Relaxed surfaces of Zn5Be3Te8 (P-4)

Miller indices refer to the conventional cell with roughly a = 6.0 Å, c = 11.8 Å. A slab's termination, or an adsorbate's site, needn't be the most stable one. Unless it was free, the lattice is the bulk crystal's, which may come from another functional.

A (102) slab (9 Be, 24 Te and 15 Zn atoms), relaxed in r2SCAN with the first 16 atoms held:
48
Lattice="5.952 0 0 0 16.7867 0 0 0 24.9966" pbc="T T F"
Te 1.4 16.687 11.327
Zn 2.976 2.014 11.443
Te 1.559 4.241 11.447
Be 2.976 10.407 11.443
Zn 2.976 14.564 11.403
Be 2.976 6.254 11.487
Te 1.633 8.325 11.47
Te 1.48 12.381 11.524
Te 4.472 10.477 13.417
Zn 0 8.297 13.542
Be 0 12.45 13.498
Te 4.552 14.475 13.526
Zn 0 16.69 13.542
Zn 0 4.14 13.581
Te 4.319 6.225 13.558
Te 4.393 2.005 13.67
Te 1.397 4.138 6.939
Te 1.405 8.529 7.054
Te 1.574 12.529 7.124
Te 1.349 16.534 7.206
Zn 2.573 1.967 7.727
Zn 2.552 6.313 7.726
Be 2.565 10.476 7.806
Be 2.588 14.579 7.817
Zn 0.098 4.135 9.225
Te 4.493 14.678 9.249
Te 4.598 1.925 9.342
Zn 0.049 8.363 9.315
Zn 0.044 12.5 9.278
Be 0.012 16.663 9.259
Te 4.336 10.437 9.398
Te 4.439 6.226 9.491
Te 1.443 12.465 15.503
Te 1.606 0.002 15.64
Be 3.008 2.041 15.735
Te 1.655 4.113 15.654
Be 2.975 6.203 15.668
Te 1.482 8.182 15.708
Zn 3.031 10.342 15.67
Zn 3.059 14.565 15.735
Be 5.539 8.259 17.149
Zn 5.541 4.135 17.195
Zn 5.537 12.422 17.27
Zn 5.543 16.684 17.258
Te 4.304 6.318 17.724
Te 4.227 2.031 17.855
Te 4.421 10.21 17.912
Te 4.331 14.548 18.042

A (102) slab (9 Be, 24 Te and 15 Zn atoms), relaxed in r2SCAN with the first 16 atoms held:
48
Lattice="5.952 0 0 0 16.7867 0 0 0 24.9563" pbc="T T F"
Te 4.472 14.697 11.327
Te 4.552 1.909 11.435
Be 0 16.671 11.407
Zn 0 4.124 11.451
Zn 0 8.361 11.491
Te 4.319 10.446 11.467
Zn 0 12.518 11.451
Te 4.393 6.226 11.579
Te 1.4 16.687 13.432
Zn 2.976 2.014 13.549
Be 2.976 10.407 13.549
Zn 2.976 14.564 13.509
Te 1.559 4.241 13.553
Be 2.976 6.254 13.593
Te 1.633 8.325 13.576
Te 1.48 12.381 13.63
Te 4.449 2.162 7.007
Te 4.453 6.105 7.053
Te 4.199 10.432 7.214
Te 4.178 14.65 7.163
Be 5.566 4.127 7.747
Zn 5.541 8.316 7.756
Zn 5.522 12.553 7.822
Zn 5.53 16.749 7.761
Zn 3.038 2 9.237
Te 1.446 4.131 9.257
Zn 3.042 6.246 9.277
Be 2.994 10.468 9.342
Be 2.999 14.616 9.308
Te 1.577 8.449 9.373
Te 1.641 12.537 9.379
Te 1.522 16.609 9.451
Te 4.495 10.473 15.51
Te 4.361 6.228 15.627
Te 4.573 14.488 15.619
Te 4.437 2 15.738
Zn 0.042 4.141 15.745
Zn 0.064 8.306 15.735
Be 0.015 12.454 15.663
Zn 0.081 16.683 15.745
Be 2.605 2.065 17.242
Be 2.581 6.154 17.215
Zn 2.54 10.344 17.212
Zn 2.555 14.587 17.238
Te 1.189 12.464 17.812
Te 1.512 0.059 17.949
Te 1.559 4.111 17.911
Te 1.459 8.124 17.972

A (110) slab (9 Be, 24 Te and 15 Zn atoms), relaxed in r2SCAN with the first 16 atoms held:
48
Lattice="8.4174 0 0 0 11.8358 0 0 0 24.9919" pbc="T T F"
Te 6.216 4.469 11.343
Te 2.093 10.263 11.339
Zn 0 0 11.452
Zn 4.209 0 11.452
Zn 0 5.918 11.452
Be 4.209 5.918 11.452
Te 2.202 4.469 11.56
Te 6.325 10.263 11.564
Te 0.113 1.573 13.544
Te 4.317 7.367 13.459
Te 4.096 1.573 13.568
Be 2.104 3.021 13.556
Zn 6.313 3.015 13.556
Zn 2.104 8.821 13.556
Be 6.313 8.815 13.556
Te 8.309 7.367 13.653
Te 1.984 4.42 6.998
Te 6.318 10.153 6.953
Te 6.437 4.35 7.226
Te 2.115 10.082 7.205
Zn 4.238 11.409 7.735
Be 0.03 5.53 7.795
Zn 4.192 5.515 7.751
Zn 8.401 11.406 7.761
Te 4.307 1.596 9.321
Be 6.315 3.038 9.296
Zn 2.102 3.083 9.275
Te 0.094 7.396 9.279
Be 2.107 8.833 9.305
Zn 6.308 8.893 9.269
Te 8.32 1.596 9.359
Te 4.114 7.408 9.496
Te 2.018 4.494 15.51
Te 6.302 10.324 15.499
Zn 8.415 0.062 15.744
Be 0.002 5.918 15.688
Zn 4.205 5.979 15.733
Zn 4.211 0.078 15.77
Te 6.402 4.475 15.764
Te 2.113 10.302 15.765
Be 2.106 8.422 17.223
Zn 6.322 8.414 17.237
Zn 2.087 2.601 17.274
Be 6.349 2.612 17.259
Te 0.126 7.198 17.777
Te 8.3 1.447 17.987
Te 4.339 1.525 17.967
Te 4.091 7.345 17.986

A (001) slab (3 Be, 8 Te and 5 Zn atoms), relaxed in r2SCAN with the first 6 atoms held:
16
Lattice="5.952 0 0 0 5.952 0 0 0 26.0958" pbc="T T F"
Te 4.472 1.633 11.599
Te 1.48 4.319 11.599
Zn 0 0 13.048
Be 2.976 2.976 13.048
Te 1.633 1.48 14.497
Te 4.319 4.472 14.497
Zn 2.976 2.976 8.455
Te 1.176 1.357 8.619
Te 4.776 4.595 8.619
Zn 2.976 0 10.112
Be 0 2.976 10.139
Be 2.976 0 15.958
Zn 0 2.976 15.982
Te 4.169 1.603 17.485
Te 1.783 4.349 17.485
Zn 0 0 17.744
